Relaxed surfaces of BaNbO3 (Pm-3m)

Miller indices refer to the conventional cell with roughly a = 4.1 Å. A slab's termination, or an adsorbate's site, needn't be the most stable one. Unless it was free, the lattice is the bulk crystal's, which may come from another functional.

A (100) slab (3 Ba, 3 Nb and 9 O atoms), relaxed in RPBE with the first 7 atoms held:
15
Lattice="4.1537 0 0 0 4.1537 0 0 0 26.1843" pbc="T T F"
O 2.077 2.077 6.722
Ba 0 0 6.752
O 2.077 0 8.711
O 0 2.077 8.711
Nb 2.077 2.077 8.706
Ba 0 0 10.804
O 2.077 2.077 10.804
O 2.077 0 12.881
O 0 2.077 12.881
Nb 2.077 2.077 12.879
Ba 0 0 15.046
O 2.077 2.077 14.969
Nb 2.077 2.077 16.915
O 2.077 0 17.003
O 0 2.077 17.003

A (100) slab (3 Ba, 3 Nb and 9 O atoms), relaxed in RPBE with the first 8 atoms held:
15
Lattice="4.1537 0 0 0 4.1537 0 0 0 26.1843" pbc="T T F"
O 2.077 0 6.679
O 0 2.077 6.679
Nb 2.077 2.077 6.768
Ba 0 0 8.639
O 2.077 2.077 8.715
O 2.077 0 10.804
O 0 2.077 10.804
Nb 2.077 2.077 10.804
Ba 0 0 12.827
O 2.077 2.077 12.9
O 2.077 0 14.974
O 0 2.077 14.974
Nb 2.077 2.077 14.978
Ba 0 0 16.919
O 2.077 2.077 16.959

A (100) slab with H added as an adsorbate (12 Ba, 1 H, 12 Nb and 36 O atoms), relaxed in RPBE with the first 32 atoms held:
61
Lattice="8.3074 0 0 0 8.3074 0 0 0 26.1843" pbc="T T F"
O 2.077 0 6.679
O 6.231 0 6.679
O 0 2.077 6.679
O 4.154 2.077 6.679
O 2.077 4.154 6.679
O 6.231 4.154 6.679
O 0 6.231 6.679
O 4.154 6.231 6.679
Nb 2.077 2.077 6.768
Nb 6.231 2.077 6.768
Nb 2.077 6.231 6.768
Nb 6.231 6.231 6.768
Ba 0 0 8.639
Ba 4.154 0 8.639
Ba 0 4.154 8.639
Ba 4.154 4.154 8.639
O 2.077 2.077 8.715
O 6.231 2.077 8.715
O 2.077 6.231 8.715
O 6.231 6.231 8.715
O 2.077 0 10.804
O 6.231 0 10.804
O 0 2.077 10.804
Nb 2.077 2.077 10.804
O 4.154 2.077 10.804
Nb 6.231 2.077 10.804
O 2.077 4.154 10.804
O 6.231 4.154 10.804
O 0 6.231 10.804
Nb 2.077 6.231 10.804
O 4.154 6.231 10.804
Nb 6.231 6.231 10.804
Ba 4.154 0.02 12.843
Ba 4.154 4.133 12.843
Ba 0 0.013 12.856
O 2.075 2.077 12.902
O 6.232 2.077 12.902
Ba 0 4.141 12.856
O 2.037 6.231 12.885
O 6.27 6.231 12.885
O 4.154 6.231 14.825
O 2.075 0.003 14.971
O 6.232 0.003 14.971
O 0 2.077 14.956
Nb 2.047 2.077 15.016
O 4.154 2.077 14.99
Nb 6.261 2.077 15.016
O 2.075 4.151 14.971
O 6.232 4.151 14.971
Nb 2.087 6.231 14.959
Nb 6.22 6.231 14.959
O 0 6.231 15.058
Ba 4.154 4.172 16.9
O 2.272 6.231 16.899
O 6.035 6.231 16.899
Ba 4.154 8.289 16.9
O 2.076 2.077 16.976
O 6.231 2.077 16.976
Ba 0 4.294 17.12
Ba 0 8.167 17.12
H 0 6.231 18.904

A (100) slab with H added as an adsorbate (12 Ba, 1 H, 12 Nb and 36 O atoms), relaxed in RPBE with the first 28 atoms held:
61
Lattice="8.3074 0 0 0 8.3074 0 0 0 26.1843" pbc="T T F"
O 2.077 2.077 6.722
O 6.231 2.077 6.722
O 2.077 6.231 6.722
O 6.231 6.231 6.722
Ba 0 0 6.752
Ba 4.154 0 6.752
Ba 0 4.154 6.752
Ba 4.154 4.154 6.752
O 2.077 0 8.711
O 6.231 0 8.711
O 0 2.077 8.711
Nb 2.077 2.077 8.706
O 4.154 2.077 8.711
Nb 6.231 2.077 8.706
O 2.077 4.154 8.711
O 6.231 4.154 8.711
O 0 6.231 8.711
Nb 2.077 6.231 8.706
O 4.154 6.231 8.711
Nb 6.231 6.231 8.706
Ba 0 0 10.804
Ba 4.154 0 10.804
O 2.077 2.077 10.804
O 6.231 2.077 10.804
Ba 0 4.154 10.804
Ba 4.154 4.154 10.804
O 2.077 6.231 10.804
O 6.231 6.231 10.804
O 2.077 0.001 12.873
O 6.231 0.001 12.874
O 0.001 2.077 12.873
Nb 2.077 2.077 12.909
O 4.153 2.077 12.871
Nb 6.23 2.076 12.873
O 2.077 4.153 12.871
O 6.231 4.153 12.875
O 0.001 6.231 12.874
Nb 2.076 6.23 12.873
O 4.153 6.231 12.875
Nb 6.23 6.23 12.883
O 2.078 2.078 14.915
O 6.229 2.077 14.971
O 2.077 6.229 14.971
O 6.23 6.23 14.96
Ba 0.04 0.04 15.08
Ba 4.114 0.04 15.078
Ba 0.04 4.114 15.078
Ba 4.114 4.114 15.077
Nb 6.232 2.078 16.913
Nb 2.078 6.232 16.913
Nb 6.231 6.231 16.889
O 4.163 2.078 17.032
O 8.296 2.077 17.028
O 2.078 4.163 17.032
O 6.23 4.155 16.975
O 4.155 6.23 16.975
O 8.305 6.231 16.975
O 2.077 8.296 17.028
O 6.231 8.305 16.975
Nb 2.08 2.08 17.167
H 2.075 2.075 18.975
